Relaxed structures: I4/mmm Pt2Si(101) on P-3m1 Er2O2Se(01-11)

4 cells of Pt2Si(101) on 2 of Er2O2Se(01-11), with [010] along [2-1-10]; the film is strained by +4.5% and −4.3% in the plane and +0.5% along its normal. The learned potential PET-MAD placed the film on the substrate, for up to three pairs of terminations. DFT then relaxed up to 6 Å on each side of the interface, with the rest of the substrate held and the rest of the film rigid, and the same atoms of each slab alone.

The interface (28 Er, 28 O, 32 Pt, 14 Se and 16 Si atoms), relaxed in r2SCAN+rVV10:
118
Lattice="3.7672 0 0 0 14.9253 0 0 0 46.08" pbc="T T F"
O 1.883 4.42 6.856
O 3.766 11.883 6.856
Se 1.884 1.089 7.336
Se 0.001 8.552 7.336
Er 3.766 3.428 7.466
Er 1.883 10.891 7.466
Er 1.882 6.366 7.835
Er 3.765 13.829 7.835
O 3.766 5.413 8.582
O 1.883 12.875 8.582
O 0.001 2.884 9.666
O 1.885 10.346 9.666
Er 1.884 1.895 10.415
Er 0 9.358 10.415
Se 1.884 7.149 10.61
Se 0 14.612 10.61
Er 0.001 4.901 10.743
Er 1.885 12.364 10.743
O 1.885 3.903 11.457
O 0.001 11.366 11.457
O 1.884 1.454 12.716
O 0 8.917 12.716
Er 0 0.478 13.451
Er 1.884 7.941 13.451
Se 0 5.705 13.573
Se 1.884 13.168 13.573
Er 1.884 3.469 13.695
Er 0 10.932 13.695
O 0 2.493 14.43
O 1.884 9.956 14.43
O 0 0.028 15.65
O 1.884 7.491 15.65
Er 0 6.514 16.385
Er 1.884 13.977 16.385
Se 1.884 4.279 16.507
Se 0 11.741 16.507
Er 0 2.043 16.63
Er 1.884 9.506 16.63
O 1.884 1.067 17.364
O 0 8.53 17.364
O 0 6.064 18.584
O 1.884 13.527 18.584
Er 1.884 5.088 19.319
Er 0 12.551 19.319
Se 0 2.852 19.442
Se 1.884 10.315 19.442
Er 1.884 0.617 19.564
Er 0 8.079 19.564
O 1.884 7.103 20.299
O 0 14.566 20.299
O 1.891 4.65 21.514
O 3.761 12.112 21.514
Er 3.767 3.675 22.248
Er 1.886 11.138 22.248
Se 1.86 1.426 22.397
Se 0.025 8.888 22.398
Er 1.904 6.66 22.502
Er 3.748 14.122 22.502
O 0.02 5.708 23.222
O 1.865 13.171 23.222
O 3.724 3.209 24.388
O 1.93 10.671 24.388
Er 1.846 2.305 25.18
Er 0.04 9.768 25.18
Se 3.712 0.083 25.427
Er 3.735 5.249 25.418
Se 1.941 7.546 25.428
Er 1.918 12.712 25.418
O 1.837 4.33 25.923
O 0.049 11.793 25.923
Pt 0.923 3.572 27.929
Pt 2.848 7.309 27.874
Pt 0.967 11.035 27.929
Pt 2.809 14.772 27.874
Si 0.968 1.135 28.615
Si 0.922 8.598 28.615
Si 2.842 4.877 28.682
Si 2.816 12.34 28.682
Pt 2.863 2.377 29.494
Pt 0.945 6.133 29.507
Pt 2.795 9.84 29.494
Pt 0.945 13.596 29.507
Pt 0.966 1.143 31.115
Pt 2.821 4.872 31.133
Pt 0.924 8.605 31.115
Pt 2.836 12.335 31.132
Si 2.838 2.452 31.958
Si 0.944 6.191 31.965
Si 2.819 9.915 31.957
Si 0.946 13.654 31.965
Pt 2.829 0.041 32.794
Pt 0.945 3.772 32.794
Pt 2.829 7.503 32.794
Pt 0.945 11.234 32.794
Pt 2.829 2.577 34.421
Pt 0.945 6.309 34.421
Pt 2.829 10.04 34.421
Pt 0.945 13.771 34.421
Si 2.829 0.169 35.236
Si 0.946 3.901 35.236
Si 2.829 7.632 35.236
Si 0.946 11.363 35.236
Pt 0.946 1.483 36.106
Pt 2.829 5.214 36.106
Pt 0.946 8.945 36.106
Pt 2.829 12.677 36.106
Pt 2.828 0.175 37.661
Pt 0.945 3.907 37.661
Pt 2.828 7.638 37.661
Pt 0.945 11.37 37.661
Si 0.945 1.322 38.65
Si 2.828 5.053 38.65
Si 0.945 8.784 38.65
Si 2.828 12.516 38.65
Pt 2.828 2.63 39.116
Pt 0.945 6.361 39.116
Pt 2.828 10.093 39.116
Pt 0.945 13.824 39.116

The slab of P-3m1 Er2O2Se(01-11) alone (28 Er, 28 O and 14 Se atoms), relaxed in r2SCAN+rVV10:
70
Lattice="3.7672 0 0 0 14.9253 0 0 0 33.6" pbc="T T F"
O 1.883 4.42 7.144
O 3.766 11.883 7.144
Se 1.884 1.089 7.625
Se 0.001 8.552 7.625
Er 3.766 3.428 7.754
Er 1.883 10.891 7.754
Er 1.882 6.366 8.123
Er 3.765 13.829 8.123
O 3.766 5.413 8.871
O 1.883 12.875 8.871
O 0.001 2.884 9.955
O 1.885 10.346 9.955
Er 1.884 1.895 10.703
Er 0 9.358 10.703
Se 1.884 7.149 10.898
Se 0 14.612 10.898
Er 0.001 4.901 11.032
Er 1.885 12.364 11.032
O 1.885 3.903 11.745
O 0.001 11.366 11.745
O 1.884 1.454 13.005
O 0 8.917 13.005
Er 0 0.478 13.739
Er 1.884 7.941 13.739
Se 0 5.705 13.862
Se 1.884 13.168 13.862
Er 1.884 3.469 13.984
Er 0 10.932 13.984
O 0 2.493 14.719
O 1.884 9.956 14.719
O 0 0.028 15.939
O 1.884 7.491 15.939
Er 0 6.514 16.673
Er 1.884 13.977 16.673
Se 1.884 4.279 16.796
Se 0 11.741 16.796
Er 0 2.043 16.918
Er 1.884 9.506 16.918
O 1.884 1.067 17.653
O 0 8.53 17.653
O 0 6.064 18.873
O 1.884 13.527 18.873
Er 1.884 5.088 19.608
Er 0 12.551 19.608
Se 0 2.852 19.73
Se 1.884 10.315 19.73
Er 1.884 0.617 19.852
Er 0 8.079 19.852
O 1.884 7.103 20.587
O 0 14.566 20.587
O 1.884 4.655 21.809
O 0 12.118 21.809
Er 0 3.674 22.503
Er 1.884 11.137 22.503
Se 1.884 1.411 22.639
Se 0 8.873 22.639
Er 1.884 6.657 22.836
Er 0 14.119 22.836
O 0 5.676 23.546
O 1.884 13.138 23.546
O 0 3.153 24.625
O 1.884 10.615 24.625
Er 1.884 2.214 25.349
Er 0 9.677 25.349
Er 0 5.123 25.706
Er 1.884 12.586 25.706
Se 0 0.019 25.842
Se 1.884 7.482 25.842
O 1.884 4.165 26.279
O 0 11.628 26.279

The strained slab of I4/mmm Pt2Si(101) alone (32 Pt and 16 Si atoms), relaxed in r2SCAN+rVV10:
48
Lattice="3.7672 0 0 0 14.9253 0 0 0 25.6" pbc="T T F"
Pt 2.833 0.003 7.248
Pt 0.949 3.734 7.248
Pt 2.833 7.466 7.247
Pt 0.949 11.197 7.248
Si 0.949 1.297 7.789
Si 2.833 5.028 7.789
Si 0.949 8.76 7.789
Si 2.833 12.491 7.789
Pt 2.833 2.482 8.714
Pt 0.949 6.213 8.714
Pt 2.833 9.945 8.714
Pt 0.949 13.676 8.714
Pt 0.949 1.211 10.307
Pt 2.833 4.943 10.307
Pt 0.949 8.674 10.307
Pt 2.833 12.405 10.307
Si 2.833 2.528 11.155
Si 0.949 6.259 11.155
Si 2.833 9.99 11.155
Si 0.949 13.722 11.155
Pt 2.833 0.116 11.988
Pt 0.949 3.847 11.988
Pt 2.833 7.579 11.988
Pt 0.949 11.31 11.988
Pt 2.833 2.653 13.615
Pt 0.949 6.384 13.615
Pt 2.833 10.116 13.615
Pt 0.949 13.847 13.615
Si 2.833 0.245 14.431
Si 0.95 3.976 14.431
Si 2.833 7.707 14.431
Si 0.95 11.439 14.431
Pt 0.949 1.558 15.301
Pt 2.833 5.29 15.301
Pt 0.949 9.021 15.301
Pt 2.833 12.752 15.301
Pt 2.832 0.251 16.855
Pt 0.948 3.982 16.855
Pt 2.832 7.714 16.855
Pt 0.948 11.445 16.855
Si 0.948 1.397 17.844
Si 2.832 5.129 17.844
Si 0.948 8.86 17.844
Si 2.832 12.591 17.844
Pt 2.832 2.705 18.311
Pt 0.948 6.437 18.311
Pt 2.832 10.168 18.311
Pt 0.948 13.899 18.311
